Relaxed surfaces of Mg3WO6 (R-3)

Miller indices refer to the conventional cell with roughly a = 8.6 Å, c = 10.1 Å. A slab's termination, or an adsorbate's site, needn't be the most stable one. Unless it was free, the lattice is the bulk crystal's, which may come from another functional.

A (11-20) slab (18 Mg, 36 O and 6 W atoms), relaxed in r2SCAN+U with the first 22 atoms held:
60
Lattice="6.0214 0 0 -0.2973 8.4045 0 0 0 27.5832" pbc="T T F"
O 0.375 5.251 11.593
O 3.442 0.965 11.68
Mg 1.45 1.572 12.248
Mg 4.423 2.631 12.223
O 2.43 3.237 12.791
O 5.2 7.356 12.877
Mg 3.13 7.613 13.048
O 2.38 5.79 13.429
O 5.657 1.653 13.498
Mg 0.175 5.524 13.591
O 1.802 0.178 13.77
O 4.67 4.23 13.752
W 0 0 14.39
W 2.862 4.202 14.39
O 1.054 4.174 15.029
O 3.922 8.226 15.011
Mg 5.549 2.881 15.19
O 0.067 6.751 15.283
O 3.344 2.615 15.352
Mg 2.594 0.792 15.733
O 0.524 1.049 15.903
O 3.294 5.167 15.99
O 3.159 5.006 7.561
Mg 1.478 5.651 8.208
Mg 4.039 6.545 8.276
O 5.409 3.021 8.643
O 2.205 7.4 8.557
Mg 3.327 3.443 8.715
O 2.479 1.645 9.107
O 5.666 5.806 9.061
O 4.818 0.003 9.302
Mg 0.297 1.318 9.399
O 1.685 4.257 9.642
W 2.995 0.092 10.006
W -0.14 4.118 10.093
O 4.1 4.089 10.715
O 0.901 8.389 10.712
Mg 5.423 7.04 10.901
O 3.258 6.847 10.979
O 0.163 2.504 11.052
Mg 2.45 5.038 11.45
Mg 4.359 6.707 16.425
Mg 1.176 5.655 16.593
O 2.382 7.365 17.072
O 5.349 3.222 17.251
Mg 3.292 3.452 17.42
O 2.546 1.576 17.785
O 5.527 5.965 17.788
Mg 0.349 1.499 17.979
O 1.654 4.454 18.074
O 4.801 0.312 18.359
W 2.669 8.307 18.583
W 5.812 4.198 18.922
O 4.024 4.208 19.367
Mg 5.428 7.122 19.398
O 1.018 8.311 19.351
O 0.359 2.68 19.633
Mg 2.41 5.266 19.728
O 3.343 7.012 19.785
O 0.434 5.454 20.174

A (01-12) slab (18 Mg, 36 O and 6 W atoms), relaxed in r2SCAN+U:
60
Lattice="6.0214 0 0 0 8.62 0 0 0 26.4513" pbc="T T F"
O 5.702 3.129 7.457
O 3.047 7.525 7.52
Mg 4.043 2.186 7.835
O 5.014 5.77 7.929
O 2.199 1.555 7.973
Mg 5.017 7.659 8.041
Mg 3.074 5.673 8.52
O 3.696 3.756 8.94
W 5.631 4.274 8.853
O 0.682 7.938 8.942
W 2.407 8.608 8.918
O 4.396 0.635 8.974
O 1.345 4.938 9.05
Mg 2.109 2.964 9.883
O 2.972 7.054 10.024
O 0.09 2.836 10.11
Mg 5.823 0.868 10.384
O 2.072 0.945 10.552
O 5.242 5.219 10.609
Mg 0.948 6.404 10.637
Mg 3.987 6.46 11.641
O 5.785 7.758 11.552
O 2.874 3.316 11.657
Mg 5.134 3.563 11.849
O 4.89 1.524 12.192
O 1.979 5.888 12.241
Mg 2.824 1.329 12.409
O 3.628 7.991 13.057
W 5.427 0 13.226
O 0.605 3.67 13.226
W 2.416 4.31 13.226
O 4.227 4.95 13.225
O 1.204 0.629 13.394
Mg 2.008 7.291 14.042
O 2.853 2.732 14.21
O 5.963 7.096 14.259
Mg 5.72 5.057 14.602
Mg 0.845 2.16 14.81
O 1.958 5.304 14.795
O 5.068 0.862 14.9
Mg 3.884 2.216 15.815
O 5.612 3.401 15.842
O 2.76 7.675 15.899
Mg 5.03 7.752 16.067
O 4.742 5.784 16.341
O 1.86 1.566 16.428
Mg 2.723 5.656 16.568
O 3.487 3.682 17.401
W 2.425 0.012 17.534
O 4.15 0.682 17.51
O 1.136 4.864 17.511
O 0.436 7.985 17.477
W 5.222 4.346 17.598
Mg 1.758 2.947 17.931
Mg 5.837 0.96 18.41
O 5.839 2.85 18.522
O 2.633 7.065 18.478
Mg 0.789 6.434 18.617
O 1.785 1.095 18.931
O 5.151 5.491 18.995

A (11-20) slab (18 Mg, 36 O and 6 W atoms), relaxed in r2SCAN+U with the first 22 atoms held:
60
Lattice="6.0214 0 0 -0.2973 8.4045 0 0 0 27.6443" pbc="T T F"
Mg 1.301 5.774 11.68
Mg 4.274 6.833 11.654
O 2.282 7.439 12.223
O 5.349 3.154 12.309
Mg 3.278 3.41 12.48
O 2.529 1.588 12.861
O 5.509 5.856 12.93
Mg 0.324 1.322 13.022
O 4.819 0.028 13.184
O 1.653 4.381 13.202
W 3.011 0 13.822
W -0.149 4.202 13.822
O 4.071 4.024 14.442
O 0.905 8.377 14.46
Mg 5.4 7.083 14.622
O 0.215 2.549 14.715
O 3.195 6.817 14.784
Mg 2.446 4.994 15.165
O 0.375 5.251 15.335
O 3.442 0.965 15.422
Mg 1.45 1.572 15.99
Mg 4.423 2.631 15.964
Mg 1.357 1.799 7.829
O 2.488 3.217 7.848
O 5.085 7.305 8.091
O 2.158 5.771 8.453
O 5.65 1.656 8.608
Mg 3.095 7.397 8.564
O 1.819 0.185 8.76
O 4.639 4.48 8.913
Mg 0.203 5.585 8.861
W 2.878 4.211 9.351
W 5.958 0.014 9.497
O 1.035 4.15 10.101
O 3.895 8.269 10.199
Mg 5.483 2.943 10.288
O 3.348 2.661 10.437
O 0.121 6.834 10.444
Mg 2.579 0.873 10.91
O 0.527 1.061 10.995
O 3.224 5.236 11.033
O 2.5 3.169 16.611
O 5.197 7.344 16.649
Mg 3.145 7.531 16.734
O 5.603 1.57 17.201
O 2.376 5.743 17.207
O 1.829 0.136 17.445
Mg 0.241 5.461 17.356
O 4.689 4.254 17.543
W -0.234 8.39 18.148
W 2.846 4.193 18.294
O 1.085 3.924 18.731
Mg 5.521 2.82 18.783
O 3.905 8.219 18.884
O 0.074 6.749 19.037
Mg 2.629 1.007 19.08
O 3.566 2.634 19.191
O 0.639 1.099 19.553
O 3.236 5.188 19.796
Mg 4.367 6.606 19.816

A (12-32) slab (30 Mg, 60 O and 10 W atoms), relaxed in r2SCAN+U:
100
Lattice="8.4097 0 0 -0.2129 10.5126 0 0 0 28.2818" pbc="T T F"
O 3.905 2.259 7.364
Mg 3.499 0.419 7.956
O 2.735 8.983 7.999
O 7.795 1.979 8.46
O 4.932 4.577 8.597
Mg 6.697 3.502 8.737
O 4.886 10.006 8.743
W 3.818 3.163 8.921
O 2.113 3.926 8.882
Mg 6.602 0.662 9.185
O 5.44 7.457 9.287
W 3.915 8.462 9.263
O 2.698 1.393 9.467
Mg 0.932 2.354 9.467
O 5.355 2.214 9.612
Mg 1.391 5.553 9.655
O 2.921 6.843 9.709
O 7.91 4.631 9.761
O 7.672 9.674 9.924
Mg 7.081 7.724 10.417
Mg 4.536 5.727 10.484
O 3.875 3.814 10.926
O 0.377 6.741 10.936
O 3.528 9.132 10.944
Mg 2.457 0.342 11.088
O 0.612 1.384 11.268
O 6.371 0.72 11.53
O 6.259 6.115 11.458
Mg 5.224 2.426 11.607
W 7.831 5.023 11.642
Mg 2 7.659 11.687
W 7.778 10.312 11.661
O 1.119 4.321 11.865
O 1.073 9.44 11.99
O 6.945 3.467 12.117
O 6.724 8.76 12.159
O 3.801 0.943 12.329
O 3.492 6.268 12.301
Mg 4.918 9.868 12.47
Mg 2.934 4.198 12.669
Mg 0.247 2.368 13.058
Mg 6.468 7.244 13.427
O 7.81 5.631 13.462
O 8.145 0.316 13.557
O 4.64 3.101 13.572
O 4.542 8.392 13.741
O 2.087 2.554 13.799
O 1.88 7.67 13.851
W 3.673 1.543 14.141
W 3.566 6.8 14.141
Mg 0.902 9.43 14.115
Mg 6.231 4.17 14.167
O 5.253 5.929 14.431
O 5.258 0.533 14.483
O 2.59 5.208 14.541
O 7.61 2.77 14.725
O 2.493 10.498 14.71
O 7.732 7.968 14.82
Mg 0.665 6.355 14.855
Mg 7.098 0.719 15.224
Mg 4.198 9.402 15.612
Mg 2.214 3.731 15.811
O 3.544 2.144 15.953
O 3.64 7.332 15.981
O 0.408 4.839 16.123
O 0.187 10.132 16.165
O 6.06 4.16 16.292
O 6.013 9.278 16.417
W 7.765 3.288 16.62
Mg 5.132 5.941 16.595
W 7.711 8.576 16.64
Mg 2.121 0.66 16.675
O 0.974 2.366 16.752
O 0.874 7.484 16.824
O 6.733 1.702 17.014
Mg 4.888 2.745 17.194
O 3.605 4.468 17.338
O 6.755 6.858 17.345
O 3.257 9.785 17.356
Mg 2.596 7.873 17.797
Mg 0.051 5.875 17.865
O 7.87 3.925 18.358
O 7.632 8.969 18.521
O 4.211 6.756 18.572
Mg 5.741 8.046 18.627
O 1.99 0.872 18.67
Mg 6.413 0.733 18.815
O 4.648 1.693 18.815
W 3.217 5.137 19.019
O 1.693 6.142 18.995
Mg 0.744 2.424 19.097
O 5.019 9.673 19.4
W 3.315 10.436 19.361
O 2.247 3.594 19.538
Mg 0.435 10.097 19.545
O 2.2 9.023 19.685
O 7.96 1.108 19.822
Mg 3.847 2.667 20.325
O 4.397 4.617 20.283
O 3.44 0.828 20.918

A (21-34) slab (36 Mg, 72 O and 12 W atoms), relaxed in r2SCAN+U:
120
Lattice="6.0214 0 0 0.2973 19.1795 0 0 0 25.1087" pbc="T T F"
O 2.953 1.466 6.674
O 0.393 8.143 7.263
O 4.033 9.363 7.439
Mg 4.442 2.572 7.509
Mg 0.453 6.083 7.546
O 5.471 11.476 7.497
O 2.329 6.286 7.596
O 4.022 17.686 7.639
O 1.522 18.556 7.645
O 5.96 3.989 7.736
O 5.883 15.324 7.728
O 3.406 13.196 7.817
W 2.943 0.089 7.859
Mg 2.48 8.203 7.906
W 5.79 9.736 7.963
Mg 3.318 11.231 7.962
Mg 5.611 13.488 8.11
Mg 1.23 16.58 8.078
O 1.623 10.182 8.303
O 4.62 0.874 8.448
Mg 4.586 16.195 8.865
O 2.621 15.512 9.072
O 3.881 3.619 9.173
Mg 3.134 5.608 9.17
O 5.26 5.991 9.238
Mg 0.195 0.219 9.3
O 1.109 13.039 9.393
W 2.914 13.727 9.524
O 2.277 0.571 9.597
W 5.767 4.105 9.622
O 5.496 9.556 9.745
O 6.258 17.342 9.705
O 3.127 7.707 9.815
O 3.335 11.734 9.937
O 0.307 2.346 9.981
Mg 2.372 2.624 10.037
O 4.682 14.14 9.994
O 1.518 4.654 10.051
Mg 1.418 11.13 10.247
Mg 5.193 7.634 10.35
Mg 0.218 13.782 11.209
O 4.058 17.024 11.171
O 5.142 0.127 11.28
Mg 4.293 10.609 11.258
O 0.816 7.299 11.367
O 2.374 13.962 11.425
Mg 3.321 19.075 11.415
O 5.294 4.273 11.459
O 2.232 9.787 11.48
W 5.85 17.462 11.541
O 3.231 1.992 11.634
W 2.603 7.945 11.629
O 6.074 11.704 11.63
Mg 5.313 2.048 11.845
O 0.383 15.696 11.937
Mg 2.465 15.998 11.937
O 3.136 6.182 12.015
O 4.434 8.508 12.023
O 1.683 17.982 11.987
Mg 1.153 5.332 12.057
O 0.844 1.655 13.085
O 2.142 3.982 13.094
Mg 4.125 4.832 13.052
O 3.892 11.361 13.121
Mg 3.11 13.345 13.171
O 5.193 13.647 13.172
Mg 5.987 8.116 13.264
W 2.675 2.219 13.479
O 2.047 8.171 13.475
O 5.523 17.64 13.479
O 3.046 0.377 13.629
O 6.006 5.891 13.65
W 5.747 11.881 13.568
O 4.462 2.865 13.742
Mg 2.254 10.268 13.694
O 3.202 15.381 13.684
O 6.158 10.036 13.829
O 1.518 12.319 13.938
Mg 5.357 15.561 13.899
Mg 1.283 18.734 13.851
Mg 0.085 2.53 14.759
Mg 4.157 18.213 14.861
O 3.76 5.51 15.057
Mg 2.906 7.54 15.072
O 4.971 7.817 15.128
O 0.893 15.203 15.114
O 2.24 17.609 15.172
O 2.151 2.457 15.294
O 5.803 0.608 15.364
O 5.339 12.001 15.403
W 5.532 6.059 15.487
O 3.001 9.592 15.512
W 2.661 15.616 15.585
O 4.466 16.304 15.715
Mg 5.083 9.945 15.809
O 6.039 4.173 15.871
Mg 2.144 4.556 15.939
O 1.397 6.544 15.935
O 2.954 13.831 16.037
Mg 0.989 13.148 16.244
O 0.658 9.29 16.661
O 3.952 19.161 16.806
Mg 4.345 12.763 17.031
Mg 5.986 15.855 16.999
W 5.509 0.427 17.146
Mg 2.257 18.112 17.147
Mg 2.798 1.961 17.203
W 2.335 10.075 17.249
O 2.17 16.147 17.291
O 5.339 6.175 17.373
O 5.713 14.019 17.381
O 2.949 3.877 17.513
O 4.053 10.788 17.463
O 1.554 11.657 17.47
Mg 4.825 4.08 17.563
Mg 0.836 7.591 17.599
O 6.126 17.867 17.611
O 1.245 0.8 17.67
O 4.885 2.021 17.846
O 2.325 8.697 18.435
